Relaxed structures: P42/mnm ZnF2(100) on Pnnm PtO2(010)

1 cell of ZnF2(100) on 1 of PtO2(010), with [001] along [001]; the film is strained by +0.7% and −3.9% in the plane and +2.4% along its normal. The learned potential PET-MAD placed the film on the substrate, for up to three pairs of terminations. DFT then relaxed up to 6 Å on each side of the interface, with the rest of the substrate held and the rest of the film rigid, and the same atoms of each slab alone.

The interface (16 F, 20 O, 10 Pt and 8 Zn atoms), relaxed in r2SCAN+rVV10:
54
Lattice="3.1543 0 0 0 4.5014 0 0 0 56" pbc="T T F"
O 3.153 2.664 7.289
Pt 1.575 2.214 8.378
O 1.575 3.913 9.426
O 3.152 1.612 9.461
Pt 3.152 0.003 10.592
O 1.576 0.632 11.675
O 3.154 2.891 11.761
Pt 1.577 2.251 12.837
O 0 1.621 13.922
O 1.577 3.872 14.015
Pt 0 0 15.1
O 1.577 0.629 16.185
O 0 2.88 16.278
Pt 1.577 2.251 17.362
O 0 1.621 18.447
O 1.577 3.872 18.54
Pt 0 0 19.625
O 1.577 0.629 20.709
O 0 2.88 20.803
Pt 1.577 2.251 21.887
O 0 1.621 22.972
O 1.577 3.872 23.065
Pt 0 0.003 24.14
O 1.577 0.64 25.213
O 3.153 2.886 25.316
Pt 1.576 2.261 26.394
O 3.153 1.655 27.497
O 1.577 3.89 27.543
Pt 0 0.041 28.604
O 1.577 0.716 29.632
F 0 3.039 29.966
Zn 1.577 2.098 30.97
F 0 1.321 31.983
F 1.578 3.519 32.361
Zn 0.001 4.366 33.341
F 1.578 0.73 34.299
F 0.001 2.991 34.782
Zn 1.578 2.111 35.729
F 0.001 1.236 36.681
F 1.578 3.49 37.172
Zn 0.002 4.361 38.127
F 1.579 0.734 39.078
F 0.001 2.981 39.57
Zn 1.578 2.111 40.524
F 0.001 1.236 41.476
F 1.578 3.49 41.967
Zn 0.002 4.361 42.922
F 1.579 0.784 43.826
F 0.002 3.041 44.424
Zn 1.579 2.106 45.322
F 0.002 1.128 46.181
F 1.576 3.329 46.891
Zn 0.001 4.404 47.747
F 1.577 0.508 48.699

The slab of Pnnm PtO2(010) alone (20 O and 10 Pt atoms), relaxed in r2SCAN+rVV10:
30
Lattice="3.1543 0 0 0 4.5014 0 0 0 35.84" pbc="T T F"
O 3.153 2.664 6.72
Pt 1.575 2.214 7.809
O 3.152 1.612 8.892
O 1.575 3.913 8.857
Pt 3.152 0.003 10.023
O 1.576 0.632 11.105
O 3.154 2.891 11.191
Pt 1.577 2.251 12.268
O 0 1.621 13.353
O 1.577 3.872 13.446
Pt 0 0 14.531
O 1.577 0.629 15.615
O 0 2.88 15.709
Pt 1.577 2.251 16.793
O 0 1.621 17.878
O 1.577 3.872 17.971
Pt 0 0 19.055
O 1.577 0.629 20.14
O 0 2.88 20.233
Pt 1.577 2.251 21.318
O 0 1.621 22.403
O 1.577 3.872 22.496
Pt 0 0 23.572
O 1.577 0.643 24.64
O 0 2.893 24.751
Pt 1.577 2.263 25.824
O 0 1.65 26.951
O 1.576 3.878 26.97
Pt 3.153 4.459 28.065
O 1.577 0.354 29.167

The strained slab of P42/mnm ZnF2(100) alone (16 F and 8 Zn atoms), relaxed in r2SCAN+rVV10:
24
Lattice="3.1543 0 0 0 4.5014 0 0 0 32" pbc="T T F"
F 0.005 2.757 6.641
Zn 1.582 2.155 7.593
F 0.003 1.059 8.432
F 1.58 3.366 9.159
Zn 0.002 4.356 10.01
F 1.579 0.794 10.902
F 0.002 3.041 11.506
Zn 1.579 2.111 12.404
F 0.001 1.236 13.356
F 1.579 3.49 13.847
Zn 0.002 4.361 14.801
F 1.58 0.734 15.753
F 0.002 2.981 16.245
Zn 1.579 2.111 17.199
F 0.001 1.236 18.151
F 1.579 3.49 18.642
Zn 0.002 4.361 19.597
F 1.58 0.784 20.501
F 0.003 3.041 21.099
Zn 1.58 2.106 21.997
F 0.003 1.128 22.855
F 1.577 3.329 23.565
Zn 0.002 4.404 24.422
F 1.578 0.508 25.374
